Relaxed structures: P63/mmc AgCoO2(10-12) on I-42d CuInSe2(101)

2 cells of AgCoO2(10-12) on 2 of CuInSe2(101), with [1-210] along [010]; the film is strained by +1.4% and −1.7% in the plane and +0.6% along its normal. The learned potential PET-MAD placed the film on the substrate, for up to three pairs of terminations. DFT then relaxed up to 6 Å on each side of the interface, with the rest of the substrate held and the rest of the film rigid, and the same atoms of each slab alone.

The strained slab of P63/mmc AgCoO2(10-12) alone (40 Ag, 40 Co and 80 O atoms), relaxed in r2SCAN+rVV10:
160
Lattice="5.7861 0 0 0 12.9748 0 0 0 38.4" pbc="T T F"
Ag 2.758 6.529 6.989
Ag 5.651 6.529 6.989
O 2.757 8.505 7.795
O 5.65 8.505 7.794
O 1.31 3.614 8.467
O 4.203 3.615 8.466
Co 1.311 8.945 8.85
Co 4.204 8.945 8.85
Co 2.757 2.543 8.96
Co 5.649 2.543 8.96
Ag 1.311 5.564 9.166
Ag 4.204 5.564 9.166
O 1.31 1.345 9.305
O 4.203 1.344 9.306
O 2.757 9.636 9.915
O 5.65 9.636 9.916
O 1.311 7.548 10.039
O 4.204 7.548 10.039
Ag 2.757 11.602 10.645
Ag 5.65 11.602 10.645
O 2.756 2.824 10.757
O 5.649 2.824 10.757
Co 2.757 8.159 11.134
Co 5.65 8.159 11.134
Co 1.31 1.656 11.153
Co 4.203 1.656 11.153
Ag 2.757 4.783 11.509
Ag 5.65 4.783 11.509
O 2.756 0.495 11.573
O 5.649 0.495 11.573
O 1.31 8.752 12.225
O 4.204 8.752 12.225
O 2.757 6.702 12.34
O 5.65 6.702 12.34
O 1.31 1.967 13.042
O 4.203 1.967 13.042
Ag 1.311 10.697 13.005
Ag 4.204 10.697 13.005
Co 2.756 0.798 13.444
Co 5.649 0.798 13.444
Co 1.31 7.287 13.441
Co 4.203 7.287 13.441
Ag 1.313 3.891 13.824
Ag 4.206 3.891 13.824
O 1.309 12.601 13.857
O 4.202 12.601 13.857
O 1.31 5.808 14.631
O 4.203 5.808 14.631
O 2.757 7.857 14.555
O 5.65 7.857 14.555
O 2.757 1.062 15.335
O 5.65 1.062 15.335
Ag 2.759 9.778 15.35
Ag 5.652 9.778 15.35
Co 2.757 6.378 15.745
Co 5.65 6.378 15.745
Co 1.309 12.864 15.748
Co 4.202 12.864 15.748
Ag 2.759 2.982 16.128
Ag 5.652 2.982 16.128
O 2.756 11.693 16.162
O 5.649 11.693 16.162
O 2.757 4.899 16.936
O 5.65 4.899 16.936
O 1.31 6.948 16.86
O 4.203 6.948 16.86
O 1.31 0.153 17.639
O 4.203 0.153 17.639
Ag 1.312 8.869 17.654
Ag 4.205 8.869 17.654
Co 1.31 5.469 18.049
Co 4.203 5.469 18.049
Co 2.756 11.955 18.053
Co 5.649 11.955 18.053
Ag 1.313 2.073 18.433
Ag 4.206 2.073 18.433
O 1.309 10.784 18.466
O 4.202 10.784 18.466
O 1.31 3.99 19.24
O 4.203 3.99 19.24
O 2.757 6.039 19.164
O 5.65 6.039 19.164
O 2.757 12.219 19.943
O 5.65 12.219 19.943
Ag 2.759 7.96 19.959
Ag 5.652 7.96 19.959
Co 2.757 4.56 20.354
Co 5.65 4.56 20.354
Co 1.309 11.046 20.357
Co 4.202 11.046 20.357
Ag 2.759 1.164 20.737
Ag 5.652 1.164 20.737
O 2.756 9.875 20.77
O 5.649 9.875 20.77
O 2.757 3.081 21.544
O 5.65 3.081 21.544
O 1.31 5.13 21.468
O 4.203 5.13 21.468
O 1.31 11.31 22.248
O 4.203 11.31 22.248
Ag 1.312 7.051 22.263
Ag 4.205 7.051 22.263
Co 1.31 3.651 22.658
Co 4.203 3.651 22.658
Co 2.756 10.137 22.661
Co 5.649 10.137 22.661
Ag 1.313 0.255 23.041
Ag 4.206 0.255 23.041
O 1.309 8.966 23.075
O 4.202 8.966 23.075
O 1.31 2.172 23.849
O 4.203 2.172 23.849
O 2.757 4.221 23.772
O 5.65 4.221 23.772
Ag 2.759 6.143 24.567
Ag 5.652 6.143 24.567
O 2.757 10.401 24.552
O 5.65 10.401 24.552
Co 2.757 2.742 24.962
Co 5.65 2.742 24.962
Co 1.309 9.228 24.966
Co 4.202 9.228 24.966
O 2.757 8.064 25.357
O 5.65 8.064 25.357
Ag 2.76 12.308 25.388
Ag 5.653 12.308 25.388
O 1.312 3.326 26.064
O 4.205 3.326 26.064
O 2.759 1.28 26.168
O 5.652 1.28 26.168
O 1.311 9.522 26.846
O 4.204 9.522 26.846
Ag 1.311 5.237 26.884
Ag 4.204 5.237 26.884
Co 1.311 1.86 27.263
Co 4.204 1.86 27.263
Co 2.756 8.363 27.252
Co 5.649 8.363 27.252
O 1.311 7.199 27.638
O 4.204 7.199 27.638
Ag 1.313 11.404 27.724
Ag 4.207 11.404 27.724
O 2.759 2.456 28.368
O 5.652 2.456 28.368
O 1.314 0.379 28.454
O 4.207 0.379 28.454
O 2.755 8.633 29.096
O 5.648 8.633 29.096
Ag 2.758 4.443 29.238
Ag 5.651 4.443 29.238
Co 2.76 1.016 29.547
Co 5.653 1.016 29.547
Co 1.309 7.455 29.455
Co 4.202 7.455 29.455
O 2.755 6.393 29.953
O 5.648 6.393 29.953
O 1.313 1.397 30.622
O 4.207 1.397 30.622
Ag 1.314 3.389 31.406
Ag 4.207 3.389 31.406
